Relaxed point defects in Nd3ErO6 (R-3)

Each is one defect in a periodic cell, named by the atoms that it adds and removes. Nearby atoms may have rearranged, and its site needn't be the most stable one. Unless it was free, the lattice is the bulk crystal's, which may come from another functional.

Nd in place of one O atom (Er6Nd19O35, charge +2, atomic moments summing to 0.7 μB), loosely relaxed in r2SCAN:
60
Lattice="4.9711 -8.6101 0 -4.9711 -8.6101 0 0 0 -11.5594" pbc="T T T"
O -1.163 -12.82 -10.789
O 2.014 -11.668 -10.729
O -0.748 -9.601 -10.74
Nd 0.876 -8.005 -10.264
O -3.785 -7.25 -10.287
Nd -2.354 -5.376 -10.161
Nd 1.571 -3.735 -10.066
O 0.663 -1.592 -10.084
O 3.307 -8.355 -9.99
Nd -0.693 -14.712 -9.593
Er 0.058 -11.356 -9.599
O -0.994 -7.075 -9.178
Nd 3.489 -10.66 -9.147
Nd -2.513 -8.897 -9.103
O -0.576 -4.162 -9.127
O 1.822 -6.008 -9.037
O 0.858 -13.257 -8.591
O -1.909 -11.166 -8.516
O 1.269 -9.813 -8.425
Nd 2.722 -7.806 -7.694
Er -0.005 -5.73 -7.707
O 3.743 -10.075 -6.859
O -2.979 -8.867 -6.806
Nd 0.952 -13.811 -6.318
Nd -2.443 -11.155 -6.27
O 0.728 -7.351 -6.35
O -1.689 -5.536 -6.308
O 1.031 -4.385 -6.261
Nd 1.401 -9.722 -5.99
Er -4.858 -8.701 -5.599
O -1.054 -12.883 -5.305
Nd -1.512 -7.685 -5.274
Nd -0.943 -3.494 -5.271
O 1.69 -11.872 -5.187
O -0.748 -9.931 -5.156
Nd 2.362 -5.934 -5.102
O 2.982 -8.282 -4.768
O -3.777 -7.025 -4.658
O 0.768 -1.899 -4.64
Er -0.061 -11.6 -3.8
O -1.224 -7.325 -3.008
O -0.785 -3.94 -3.024
O 1.945 -5.966 -2.933
O 1.055 -10.13 -2.537
O 0.598 -13.104 -2.361
O -1.736 -11.291 -2.418
Nd 2.52 -8.284 -2.417
Nd -3.477 -6.666 -2.36
Nd 0.917 -2.346 -2.366
Er -0.045 -5.74 -1.903
Nd 2.424 -11.811 -1.462
Nd -0.966 -9.222 -1.503
Nd -1.554 -13.43 -1.41
O 3.888 -9.964 -1.428
O -3.303 -8.887 -1.44
O -0.697 -15.632 -1.291
O 0.774 -7.604 -0.904
O -1.982 -5.479 -0.851
O 1.153 -4.186 -0.754
Er 0.014 -0.072 -0.001

Nd in place of one O atom (Er6Nd19O35, charge +4, atomic moments summing to 0.4 μB), loosely relaxed in r2SCAN:
60
Lattice="4.9711 -8.6101 0 -4.9711 -8.6101 0 0 0 -11.5594" pbc="T T T"
Nd 0.92 -13.923 -11.521
Er 0.019 -0.081 -11.512
O -1.147 -13.068 -10.898
O 1.92 -12.019 -10.674
O -0.806 -9.685 -10.741
O 3.279 -8.402 -10.167
Nd 0.909 -8.062 -10.179
O -3.912 -7.166 -10.153
Nd 1.503 -3.775 -10.197
O 0.65 -1.576 -10.185
Er -0.06 -11.423 -9.552
O 1.727 -5.981 -9.253
Nd 3.451 -10.568 -9.165
Nd -2.5 -9.008 -9.158
Nd -2.281 -5.421 -9.075
Nd -1.046 -15.037 -9.012
O -0.471 -4.086 -8.989
O -0.932 -7.246 -8.926
O -2.015 -11.288 -8.564
O 1.217 -9.939 -8.577
O 0.572 -13.331 -8.453
Er 0.324 -5.792 -7.643
O 3.749 -10.221 -6.929
O -3.02 -8.936 -6.927
O -0.86 -15.431 -6.819
O -1.795 -5.481 -6.753
Nd 1.535 -9.569 -6.262
Nd 0.799 -13.754 -6.17
Nd -2.456 -11.203 -6.248
O 0.715 -7.373 -6.239
O 1.104 -4.47 -6.16
Er -0.019 -0.063 -5.838
Nd -1.492 -7.754 -5.509
Nd -0.942 -3.478 -5.404
O -0.641 -9.931 -5.304
O 1.695 -11.767 -5.201
Nd 2.474 -6.153 -5.179
O -1.085 -12.882 -5.092
O -3.729 -7.044 -4.865
O 0.736 -1.863 -4.783
O 3.018 -8.456 -4.631
Er -0.004 -11.432 -3.838
O -1.197 -7.319 -3.189
O -0.804 -3.864 -3.111
O 1.954 -6.068 -2.954
Nd -3.355 -6.72 -2.699
O -1.794 -11.156 -2.507
Nd 0.857 -2.183 -2.541
O 1.026 -10.166 -2.351
Nd 2.387 -8.347 -2.408
O 0.566 -13.133 -2.208
Er -0.072 -5.753 -1.979
Nd -1.785 -13.268 -1.65
Nd 2.6 -11.766 -1.535
O -3.361 -8.708 -1.518
O 3.897 -9.852 -1.436
Nd -1.009 -9.163 -1.436
O -2.029 -5.514 -1.019
O 0.664 -7.57 -0.867
O 1.068 -4.059 -0.923

Nd in place of one O atom (Er6Nd19O35, charge -2, atomic moments summing to 0.6 μB), relaxed in r2SCAN:
60
Lattice="4.9711 -8.6101 0 -4.9711 -8.6101 0 0 0 -11.5594" pbc="T T T"
Er 0.01 -0.055 -11.479
O -1.213 -12.795 -10.792
O 1.974 -11.669 -10.785
O -0.746 -9.597 -10.764
Nd 0.928 -8.014 -10.229
O -3.8 -7.24 -10.205
Nd -2.397 -5.373 -10.18
Nd 1.53 -3.736 -10.084
O 3.317 -8.367 -9.96
O 0.644 -1.577 -9.998
Er 0.042 -11.346 -9.625
Nd -0.766 -14.721 -9.509
O -1.011 -7.08 -9.217
O 1.765 -5.993 -9.19
O -0.636 -4.166 -9.151
Nd 3.43 -10.636 -9.112
Nd -2.518 -8.882 -9.081
O 0.862 -13.215 -8.617
O -1.924 -11.159 -8.581
O 1.222 -9.829 -8.446
Er 0.018 -5.762 -7.757
Nd 2.8 -7.878 -7.554
O 3.731 -10.144 -6.794
O -2.908 -8.877 -6.796
Nd 0.919 -13.838 -6.354
O -1.703 -5.536 -6.401
O 1.012 -4.335 -6.424
Nd -2.392 -11.145 -6.315
O 0.658 -7.357 -6.33
Nd 1.447 -9.717 -5.786
Er -4.88 -8.734 -5.411
O -1.07 -12.858 -5.277
Nd -1.491 -7.682 -5.312
Nd -0.951 -3.468 -5.299
O 1.667 -11.993 -5.157
O -0.798 -9.924 -5.083
Nd 2.263 -5.829 -5.146
O 2.978 -8.037 -4.961
O -3.734 -6.962 -4.721
O 0.952 -2.058 -4.745
Er -0.07 -11.602 -3.807
O -1.247 -7.326 -3.004
O -0.723 -3.966 -3.032
O 1.984 -6.026 -2.897
O 1.104 -10.103 -2.622
Nd 2.72 -8.34 -2.543
Nd 0.856 -2.205 -2.457
O 0.582 -13.131 -2.357
O -1.74 -11.271 -2.388
Nd -3.536 -6.744 -2.408
Er -0.006 -5.765 -1.887
Nd 2.46 -11.835 -1.522
Nd -0.917 -9.204 -1.504
Nd -1.581 -13.429 -1.401
O -3.233 -8.869 -1.288
O -0.686 -15.622 -1.224
O 3.882 -10.027 -1.201
O 0.79 -7.618 -0.888
O -1.978 -5.483 -0.864
O 1.128 -4.181 -0.759

Nd in place of one O atom (Er6Nd19O35, charge -4, atomic moments summing to 0.6 μB), loosely relaxed in r2SCAN:
60
Lattice="4.9711 -8.6101 0 -4.9711 -8.6101 0 0 0 -11.5594" pbc="T T T"
Er -0.001 -0.058 -11.457
O -1.203 -12.782 -10.759
O 1.966 -11.662 -10.779
O -0.728 -9.597 -10.764
Nd 0.943 -8.009 -10.26
O -3.815 -7.226 -10.187
Nd -2.404 -5.369 -10.22
Nd 1.531 -3.722 -10.087
O 0.643 -1.568 -9.95
O 3.318 -8.384 -9.94
Er 0.052 -11.329 -9.61
Nd -0.782 -14.72 -9.49
O -1.008 -7.077 -9.298
O 1.765 -5.993 -9.236
O -0.64 -4.175 -9.23
Nd 3.428 -10.65 -9.074
Nd -2.521 -8.855 -9.049
O 0.853 -13.198 -8.633
O -1.91 -11.128 -8.58
O 1.238 -9.803 -8.474
Er 0.001 -5.762 -7.81
Nd 2.819 -7.895 -7.522
O 3.73 -10.146 -6.804
O -2.851 -8.882 -6.769
O 1.007 -4.291 -6.583
O 0.681 -7.401 -6.48
O -1.757 -5.554 -6.547
Nd 0.893 -13.838 -6.365
Nd -2.38 -11.154 -6.315
Nd 1.504 -9.714 -5.633
Er -4.807 -8.741 -5.385
O -1.129 -12.884 -5.254
Nd -1.386 -7.621 -5.256
Nd -0.927 -3.57 -5.247
O 1.669 -12.043 -5.093
O -0.778 -9.938 -5.064
O 3.079 -7.939 -5.053
Nd 2.101 -5.829 -5.112
O -3.685 -6.922 -4.768
O 0.936 -2.146 -4.757
Er -0.098 -11.642 -3.799
O -0.769 -3.846 -2.951
O -1.349 -7.383 -2.924
O 2.07 -6.023 -2.838
O 1.106 -10.134 -2.641
Nd 2.754 -8.323 -2.589
Nd 0.847 -2.142 -2.459
O -1.748 -11.27 -2.369
Nd -3.592 -6.801 -2.435
O 0.556 -13.155 -2.337
Er -0.017 -5.765 -2.017
Nd 2.442 -11.825 -1.525
Nd -0.909 -9.207 -1.508
Nd -1.59 -13.43 -1.37
O -0.699 -15.619 -1.159
O 3.862 -10.017 -1.168
O -3.216 -8.89 -1.177
O 0.767 -7.604 -0.907
O -1.971 -5.468 -0.879
O 1.127 -4.209 -0.736

Er in place of one O atom (Er7Nd18O35, charge +1, atomic moments summing to 1.4 μB), loosely relaxed in r2SCAN:
60
Lattice="4.9711 -8.6101 0 -4.9711 -8.6101 0 0 0 -11.5594" pbc="T T T"
Er 4.964 -8.619 -11.548
O -1.154 -13.005 -10.846
O 1.878 -11.88 -10.758
O -0.795 -9.664 -10.724
Nd 0.955 -8.053 -10.165
O -3.928 -7.106 -10.231
Nd 1.558 -3.741 -10.172
O 0.678 -1.546 -10.154
O 3.307 -8.414 -10.067
Nd -2.204 -5.405 -9.751
Er -0.006 -11.417 -9.568
O 1.736 -5.957 -9.218
Nd 3.489 -10.563 -9.122
Nd -2.513 -8.952 -9.146
Nd -1.004 -15.008 -9.045
O -0.921 -7.215 -9.016
O -0.453 -4.058 -9.027
O 0.739 -13.349 -8.578
O 1.238 -9.927 -8.563
O -1.959 -11.242 -8.524
Er 0.175 -5.762 -7.669
O 3.778 -10.235 -6.884
O -3 -8.915 -6.891
O -0.789 -15.444 -6.848
O -1.687 -5.499 -6.482
Nd 0.937 -13.779 -6.294
Nd 1.52 -9.58 -6.259
O 0.705 -7.371 -6.292
Nd -2.444 -11.179 -6.232
O 1.119 -4.446 -6.207
Er -0.012 -0.038 -5.748
Nd -1.469 -7.726 -5.4
O -0.624 -9.94 -5.259
Nd -0.931 -3.502 -5.339
O -1.028 -12.884 -5.216
O 1.707 -11.784 -5.234
Nd 2.493 -6.139 -5.236
O -3.677 -7.023 -4.885
O 2.924 -8.483 -4.722
O 0.754 -1.872 -4.719
Er 0.015 -11.514 -3.83
O -1.261 -7.372 -3.084
O 1.748 -6.061 -3.049
O -0.85 -3.916 -3.041
Nd -3.524 -6.756 -2.656
O -1.784 -11.221 -2.527
Nd 2.439 -8.295 -2.465
Nd 0.857 -2.233 -2.46
O 1.036 -10.17 -2.395
O 0.593 -13.104 -2.195
Er -0.173 -5.781 -1.905
Nd -1.826 -13.41 -1.683
Nd 2.519 -11.759 -1.462
Nd -0.991 -9.206 -1.452
O -3.323 -8.823 -1.461
O 3.874 -9.891 -1.397
O 1.033 -4.131 -0.857
O 0.668 -7.579 -0.842
O -2.112 -5.527 -0.717
Er 0.647 -13.897 -0.051

Er in place of one O atom (Er7Nd18O35, charge +3), relaxed in r2SCAN:
60
Lattice="4.9711 -8.6101 0 -4.9711 -8.6101 0 0 0 -11.5594" pbc="T T T"
Er 0.021 -0.051 -11.547
O -1.134 -12.846 -10.758
O -0.737 -9.611 -10.756
O 2.023 -11.652 -10.701
Nd 0.832 -7.991 -10.347
O -3.8 -7.224 -10.246
Nd -2.332 -5.37 -10.174
Nd 1.583 -3.708 -10.075
O 0.68 -1.585 -10.079
O 3.295 -8.335 -9.909
Er 0.074 -11.337 -9.576
Nd -0.666 -14.683 -9.536
Nd 3.518 -10.664 -9.151
O -0.969 -7.064 -9.202
Nd -2.502 -8.892 -9.098
O -0.525 -4.171 -9.131
O 1.896 -6.108 -8.943
O 0.876 -13.243 -8.577
O -1.901 -11.163 -8.515
O 1.281 -9.724 -8.383
Er 2.541 -7.882 -7.866
Er 0.013 -5.728 -7.696
O 3.669 -9.96 -6.915
O -2.987 -8.868 -6.817
O 0.86 -7.404 -6.459
Nd 0.972 -13.806 -6.304
Nd -2.439 -11.161 -6.266
O -1.655 -5.565 -6.293
O 1.039 -4.401 -6.241
Nd 1.446 -9.731 -5.891
Er -4.912 -8.686 -5.661
O -1.035 -12.902 -5.33
Nd -1.541 -7.702 -5.284
O 1.701 -11.877 -5.185
O -0.716 -9.936 -5.167
Nd -0.921 -3.514 -5.243
Nd 2.403 -5.974 -5.138
O 2.989 -8.333 -4.682
O -3.794 -7.021 -4.694
O 0.735 -1.886 -4.674
Er -0.079 -11.625 -3.788
O -1.249 -7.322 -3.035
O 1.947 -5.97 -2.953
O -0.799 -3.921 -3.02
O 1.049 -10.139 -2.557
O 0.585 -13.109 -2.355
O -1.758 -11.293 -2.437
Nd 2.526 -8.284 -2.393
Nd -3.492 -6.661 -2.375
Nd 0.899 -2.326 -2.374
Er -0.052 -5.731 -1.936
Nd 2.411 -11.804 -1.45
Nd -0.986 -9.224 -1.54
Nd -1.572 -13.436 -1.408
O 3.882 -9.965 -1.372
O -3.317 -8.875 -1.431
O -0.705 -15.621 -1.256
O 0.733 -7.596 -0.946
O -1.989 -5.479 -0.859
O 1.15 -4.183 -0.752

Er in place of one O atom (Er7Nd18O35, charge +5), loosely relaxed in r2SCAN:
60
Lattice="4.9711 -8.6101 0 -4.9711 -8.6101 0 0 0 -11.5594" pbc="T T T"
Er 0.976 -13.813 -11.543
Er 0.041 -0.098 -11.47
O -1.054 -13.194 -10.93
O 1.887 -12.082 -10.702
O -0.811 -9.711 -10.744
O -3.955 -7.026 -10.332
O 3.295 -8.383 -10.187
Nd 0.913 -8.071 -10.169
Nd 1.497 -3.791 -10.179
O 0.661 -1.563 -10.175
Er -0.046 -11.453 -9.557
O 1.725 -5.98 -9.263
Nd -2.478 -9.024 -9.155
Nd 3.454 -10.567 -9.149
Nd -2.288 -5.43 -9.106
Nd -1.03 -15.005 -9.031
O -0.478 -4.082 -9.011
O -0.94 -7.26 -8.934
O -2.012 -11.297 -8.585
O 1.225 -9.961 -8.601
O 0.589 -13.315 -8.423
Er 0.317 -5.8 -7.641
O 3.747 -10.233 -6.933
O -3.017 -8.949 -6.941
O -0.86 -15.421 -6.815
O -1.792 -5.487 -6.757
Nd -2.468 -11.221 -6.257
Nd 1.534 -9.579 -6.278
O 0.722 -7.386 -6.251
Nd 0.804 -13.761 -6.163
O 1.104 -4.484 -6.159
Er -0.021 -0.058 -5.852
Nd -1.489 -7.757 -5.536
Nd -0.945 -3.492 -5.404
O -0.642 -9.94 -5.308
O 1.693 -11.772 -5.155
Nd 2.474 -6.159 -5.165
O -1.093 -12.888 -5.066
O -3.714 -7.062 -4.867
O 0.73 -1.87 -4.798
O 3.006 -8.476 -4.642
Er -0.034 -11.418 -3.863
O -1.135 -7.289 -3.195
O -0.806 -3.864 -3.093
O 2.033 -6.094 -2.882
Nd -3.25 -6.693 -2.722
Nd 0.823 -2.144 -2.569
O -1.827 -11.107 -2.51
Nd 2.293 -8.412 -2.455
O 0.973 -10.223 -2.309
O 0.519 -13.265 -2.07
Er -0.053 -5.739 -1.931
Nd -1.812 -13.171 -1.636
O -3.42 -8.637 -1.551
Nd 2.616 -11.762 -1.529
O 3.865 -9.786 -1.442
Nd -1.035 -9.151 -1.408
O -2.039 -5.505 -0.967
O 0.654 -7.584 -0.856
O 1.044 -4.011 -0.904

Er in place of one O atom (Er7Nd18O35, charge -1), loosely relaxed in r2SCAN:
60
Lattice="4.9711 -8.6101 0 -4.9711 -8.6101 0 0 0 -11.5594" pbc="T T T"
Er 4.961 -8.612 -11.519
O -1.139 -12.96 -10.868
O 1.899 -11.871 -10.725
O -0.779 -9.661 -10.739
Nd 0.978 -8.057 -10.184
O -3.902 -7.116 -10.176
Nd 1.567 -3.725 -10.203
O 0.68 -1.544 -10.129
O 3.323 -8.433 -9.994
Nd -2.205 -5.412 -9.725
Er 0 -11.418 -9.586
O 1.747 -5.95 -9.252
Nd 3.493 -10.589 -9.116
Nd -2.51 -8.928 -9.146
Nd -1.004 -15.009 -9.048
O -0.871 -7.256 -9.007
O -0.403 -4.039 -9.018
O 0.691 -13.342 -8.572
O 1.23 -9.925 -8.571
O -1.948 -11.236 -8.526
Er 0.176 -5.76 -7.716
O 3.753 -10.251 -6.86
O -2.995 -8.909 -6.88
O -0.79 -15.447 -6.826
O -1.694 -5.484 -6.549
Nd 0.925 -13.769 -6.311
Nd 1.496 -9.598 -6.274
O 0.692 -7.372 -6.313
Nd -2.451 -11.175 -6.248
O 1.118 -4.454 -6.219
Er 4.938 -8.627 -5.628
Nd -1.462 -7.72 -5.422
Nd -0.933 -3.51 -5.36
O -1.036 -12.873 -5.253
O -0.638 -9.942 -5.257
O 1.695 -11.792 -5.242
Nd 2.477 -6.14 -5.245
O -3.626 -6.974 -4.922
O 2.834 -8.501 -4.763
O 0.759 -1.922 -4.764
Er 0.006 -11.535 -3.816
O -1.276 -7.383 -3.099
O 1.748 -6.086 -3.055
O -0.847 -3.898 -3.057
Nd -3.574 -6.786 -2.688
O -1.798 -11.187 -2.549
Nd 2.508 -8.304 -2.484
Nd 0.833 -2.152 -2.478
O 1.055 -10.186 -2.411
O 0.594 -13.117 -2.225
Er -0.18 -5.774 -1.906
Nd -1.821 -13.407 -1.671
Nd 2.509 -11.795 -1.451
Nd -0.974 -9.193 -1.463
O 3.847 -9.934 -1.279
O -3.275 -8.813 -1.343
O 0.993 -4.11 -0.864
O 0.659 -7.57 -0.846
O -2.085 -5.521 -0.686
Er 0.646 -13.921 -0.044

Er in place of one O atom (Er7Nd18O35, charge -3, atomic moments summing to 0.9 μB), loosely relaxed in r2SCAN:
60
Lattice="4.9711 -8.6101 0 -4.9711 -8.6101 0 0 0 -11.5594" pbc="T T T"
Er -0.003 -0.049 -11.443
O 1.97 -11.676 -10.764
O -0.686 -9.609 -10.769
O -1.184 -12.804 -10.736
Nd 0.972 -8.003 -10.29
Nd -2.401 -5.382 -10.229
O -3.83 -7.233 -10.12
Nd 1.543 -3.731 -10.078
O 0.663 -1.584 -9.965
O 3.344 -8.37 -9.808
Er 0.073 -11.331 -9.594
Nd -0.783 -14.726 -9.476
O -0.98 -7.076 -9.34
O -0.622 -4.19 -9.244
Nd 3.46 -10.668 -9.113
Nd -2.473 -8.874 -9.086
O 1.809 -6.049 -9.142
O 0.84 -13.217 -8.606
O -1.891 -11.139 -8.577
O 1.289 -9.74 -8.467
Er -0.006 -5.764 -7.82
Er 2.711 -8.01 -7.484
O 3.71 -9.972 -6.903
O -2.872 -8.845 -6.819
O 0.749 -7.418 -6.58
O 1.007 -4.297 -6.58
O -1.739 -5.553 -6.531
Nd 0.923 -13.844 -6.331
Nd -2.403 -11.131 -6.32
Nd 1.469 -9.722 -5.57
Er -4.826 -8.726 -5.393
O -1.133 -12.894 -5.307
Nd -1.371 -7.628 -5.252
O 3.078 -7.932 -5.169
Nd -0.928 -3.575 -5.234
O 1.672 -12.051 -5.106
O -0.822 -9.948 -5.05
Nd 2.106 -5.846 -5.128
O -3.669 -6.932 -4.77
O 0.906 -2.115 -4.773
Er -0.126 -11.66 -3.802
O -1.372 -7.379 -2.925
O 2.075 -5.988 -2.867
O -0.765 -3.841 -2.947
O 1.109 -10.155 -2.688
Nd 2.737 -8.31 -2.603
Nd 0.833 -2.119 -2.457
O -1.767 -11.264 -2.372
Nd -3.609 -6.795 -2.435
O 0.545 -13.153 -2.331
Er -0.018 -5.766 -2.022
Nd 2.435 -11.83 -1.525
Nd -0.909 -9.201 -1.528
Nd -1.603 -13.422 -1.362
O 3.835 -9.993 -1.157
O -3.223 -8.877 -1.153
O -0.725 -15.599 -1.092
O 0.788 -7.612 -0.928
O -1.972 -5.47 -0.877
O 1.125 -4.235 -0.712

Er in place of one O atom (Er7Nd18O35, charge +2, atomic moments summing to 0.9 μB), loosely relaxed in r2SCAN:
60
Lattice="4.9711 -8.6101 0 -4.9711 -8.6101 0 0 0 -11.5594" pbc="T T T"
Er -0.009 -0.036 -11.554
O -1.163 -13.031 -10.838
O 1.847 -11.908 -10.784
O -0.802 -9.674 -10.716
O -3.958 -7.102 -10.289
O 0.666 -1.555 -10.161
O 3.294 -8.416 -10.102
Nd 0.94 -8.06 -10.147
Nd 1.543 -3.755 -10.15
Nd -2.222 -5.414 -9.769
Er -0.014 -11.431 -9.555
O 1.724 -5.972 -9.202
Nd 3.472 -10.572 -9.13
Nd -2.517 -8.967 -9.149
Nd -1.012 -15.015 -9.046
O -0.948 -7.217 -9.012
O -0.482 -4.071 -9.022
O 0.742 -13.363 -8.568
O -1.97 -11.248 -8.524
O 1.232 -9.938 -8.547
Er 0.151 -5.772 -7.663
O -0.791 -15.443 -6.851
O 3.774 -10.227 -6.897
O -2.996 -8.911 -6.893
O -1.7 -5.527 -6.442
Nd 0.932 -13.783 -6.282
O 0.702 -7.374 -6.27
Nd -2.438 -11.186 -6.232
Nd 1.54 -9.565 -6.249
O 1.115 -4.447 -6.218
Er -0.001 -0.058 -5.806
Nd -1.479 -7.74 -5.398
O -0.612 -9.94 -5.276
Nd -0.931 -3.508 -5.341
O -1.03 -12.9 -5.183
O 1.711 -11.773 -5.239
Nd 2.481 -6.132 -5.25
O -3.746 -7.048 -4.802
O 3.014 -8.428 -4.656
O 0.753 -1.867 -4.732
Er 0.02 -11.5 -3.839
O -1.209 -7.356 -3.082
O 1.834 -6.046 -3.023
O -0.836 -3.926 -3.048
Nd -3.408 -6.72 -2.63
O -1.782 -11.191 -2.538
Nd 0.86 -2.232 -2.482
O 1.021 -10.162 -2.38
Nd 2.39 -8.307 -2.43
O 0.604 -13.1 -2.216
Er -0.126 -5.764 -1.899
Nd -1.822 -13.338 -1.662
Nd 2.529 -11.759 -1.475
O -3.337 -8.797 -1.508
O 3.879 -9.869 -1.449
Nd -0.998 -9.207 -1.435
O 1.036 -4.102 -0.852
O 0.673 -7.578 -0.834
O -2.099 -5.531 -0.762
Er 0.633 -13.895 -0.077

Er in place of one O atom (Er7Nd18O35, charge +4, atomic moments summing to 0.5 μB), loosely relaxed in r2SCAN:
60
Lattice="4.9711 -8.6101 0 -4.9711 -8.6101 0 0 0 -11.5594" pbc="T T T"
Er -4.945 -8.643 -11.524
O -1.065 -13.135 -10.904
O 1.864 -12.114 -10.707
O -0.796 -9.691 -10.733
O -3.927 -7.011 -10.276
O 3.297 -8.384 -10.16
Nd 0.924 -8.055 -10.173
Nd 1.508 -3.763 -10.193
O 0.663 -1.536 -10.19
Er -0.043 -11.447 -9.562
O 1.727 -5.961 -9.259
Nd 3.472 -10.548 -9.156
Nd -2.491 -9.003 -9.168
Nd -2.307 -5.406 -9.133
Nd -1.03 -14.999 -9.04
O -0.941 -7.234 -8.96
O -0.476 -4.072 -9.027
O -2.008 -11.276 -8.574
O 1.236 -9.952 -8.597
O 0.581 -13.297 -8.397
Er 0.295 -5.789 -7.658
O 3.755 -10.228 -6.93
O -3.013 -8.939 -6.932
O -0.846 -15.427 -6.825
O -1.796 -5.483 -6.755
Nd 1.534 -9.576 -6.272
O 0.708 -7.379 -6.262
Nd -2.457 -11.209 -6.248
O 1.102 -4.472 -6.178
Nd 0.816 -13.76 -6.15
Er -0.019 -0.058 -5.839
Nd -1.494 -7.749 -5.499
Nd -0.941 -3.491 -5.398
O -0.64 -9.934 -5.293
O 1.699 -11.761 -5.176
Nd 2.469 -6.158 -5.192
O -1.089 -12.889 -5.074
O -3.726 -7.062 -4.845
O 0.734 -1.871 -4.779
O 3.008 -8.463 -4.642
Er -0.014 -11.435 -3.832
O -1.2 -7.326 -3.167
O -0.814 -3.881 -3.094
O 1.924 -6.076 -2.96
Nd -3.363 -6.736 -2.67
O -1.796 -11.179 -2.49
Nd 0.859 -2.195 -2.532
Nd 2.385 -8.352 -2.415
O 1.025 -10.175 -2.345
O 0.559 -13.142 -2.129
Er -0.099 -5.762 -1.947
Nd -1.792 -13.299 -1.646
Nd 2.598 -11.769 -1.521
O -3.355 -8.738 -1.524
O 3.897 -9.846 -1.421
Nd -1.01 -9.183 -1.424
O -2.087 -5.533 -0.974
O 0.666 -7.58 -0.86
O 1.067 -4.073 -0.905
Er 0.906 -13.857 -0.03

Er in place of one O atom (Er7Nd18O35, charge -2, atomic moments summing to 1.4 μB), loosely relaxed in r2SCAN:
60
Lattice="4.9711 -8.6101 0 -4.9711 -8.6101 0 0 0 -11.5594" pbc="T T T"
Er -0.008 -0.047 -11.465
O 1.976 -11.665 -10.757
O -0.7 -9.609 -10.768
O -1.18 -12.816 -10.726
Nd 0.963 -8.006 -10.288
O -3.827 -7.231 -10.168
Nd -2.402 -5.372 -10.222
Nd 1.552 -3.728 -10.076
O 0.669 -1.581 -10.001
O 3.342 -8.366 -9.834
Er 0.072 -11.331 -9.582
Nd -0.775 -14.736 -9.464
O -0.987 -7.07 -9.332
O -0.613 -4.183 -9.243
Nd 3.468 -10.659 -9.117
Nd -2.483 -8.868 -9.088
O 1.81 -6.055 -9.128
O 0.842 -13.224 -8.593
O -1.899 -11.134 -8.566
O 1.294 -9.729 -8.467
Er -0.011 -5.759 -7.814
Er 2.69 -7.999 -7.49
O 3.727 -9.949 -6.91
O -2.912 -8.844 -6.813
O 0.75 -7.412 -6.568
O 0.997 -4.289 -6.551
O -1.739 -5.562 -6.504
Nd 0.928 -13.856 -6.319
Nd -2.415 -11.132 -6.312
Nd 1.462 -9.725 -5.59
Er -4.819 -8.733 -5.458
O -1.137 -12.9 -5.309
Nd -1.364 -7.631 -5.239
Nd -0.934 -3.578 -5.224
O 1.67 -12.053 -5.103
O -0.828 -9.95 -5.052
O 3.083 -7.943 -5.137
Nd 2.103 -5.845 -5.116
O -3.685 -6.966 -4.718
O 0.889 -2.068 -4.718
Er -0.123 -11.662 -3.81
O -1.353 -7.378 -2.915
O 2.075 -5.975 -2.857
O -0.78 -3.855 -2.94
O 1.095 -10.149 -2.681
Nd 2.687 -8.3 -2.601
O -1.759 -11.286 -2.362
Nd -3.564 -6.744 -2.394
Nd 0.868 -2.217 -2.396
O 0.558 -13.138 -2.321
Er -0.016 -5.774 -2.034
Nd 2.427 -11.812 -1.516
Nd -0.908 -9.214 -1.529
Nd -1.576 -13.431 -1.352
O -0.699 -15.619 -1.168
O 3.85 -9.979 -1.218
O -3.255 -8.889 -1.24
O 0.826 -7.635 -0.95
O -1.989 -5.481 -0.891
O 1.132 -4.177 -0.749

Er in place of one O atom (Er7Nd18O35, charge -4, atomic moments summing to 0.5 μB), loosely relaxed in r2SCAN:
60
Lattice="4.9711 -8.6101 0 -4.9711 -8.6101 0 0 0 -11.5594" pbc="T T T"
Er -0.02 -0.061 -11.449
O 1.964 -11.671 -10.775
O -1.189 -12.784 -10.729
O -0.694 -9.607 -10.74
Nd 0.969 -7.987 -10.291
Nd -2.403 -5.377 -10.254
O -3.828 -7.241 -10.157
Nd 1.544 -3.721 -10.073
O 0.666 -1.582 -9.968
O 3.346 -8.361 -9.83
Nd -0.787 -14.731 -9.503
Er 0.1 -11.33 -9.546
O -0.989 -7.066 -9.341
O -0.619 -4.197 -9.272
O 1.799 -6.036 -9.162
Nd 3.45 -10.675 -9.088
Nd -2.476 -8.869 -9.094
O 0.825 -13.291 -8.686
O -1.889 -11.129 -8.577
O 1.302 -9.63 -8.496
Er -0.012 -5.751 -7.821
Er 2.701 -8.003 -7.485
O 3.791 -9.882 -6.951
O -2.852 -8.842 -6.819
O 0.731 -7.415 -6.573
O 1.037 -4.286 -6.61
O -1.731 -5.564 -6.531
Nd 0.969 -13.712 -6.361
Nd -2.367 -11.123 -6.321
Nd 1.497 -9.868 -5.663
Er -4.826 -8.697 -5.406
O -1.125 -12.874 -5.283
Nd -1.381 -7.625 -5.265
O 3.032 -7.947 -5.199
Nd 2.131 -5.833 -5.152
Nd -0.915 -3.542 -5.227
O -0.775 -9.948 -5.031
O 1.706 -12.152 -4.783
O -3.664 -6.901 -4.78
O 0.943 -2.097 -4.782
Er -0.15 -11.667 -3.739
O -1.364 -7.398 -2.941
O 2.065 -6.028 -2.893
O -0.722 -3.845 -2.942
O 1.055 -10.147 -2.6
Nd 2.734 -8.352 -2.64
Nd -3.619 -6.79 -2.452
Nd 0.818 -2.101 -2.473
O 0.495 -13.172 -2.256
O -1.8 -11.276 -2.323
Er -0.024 -5.777 -2.035
Nd 2.434 -11.836 -1.576
Nd -0.924 -9.207 -1.494
Nd -1.636 -13.459 -1.34
O 3.832 -10.004 -1.165
O -3.237 -8.869 -1.159
O -0.751 -15.632 -1.119
O 0.767 -7.607 -0.936
O -1.976 -5.478 -0.903
O 1.109 -4.271 -0.693
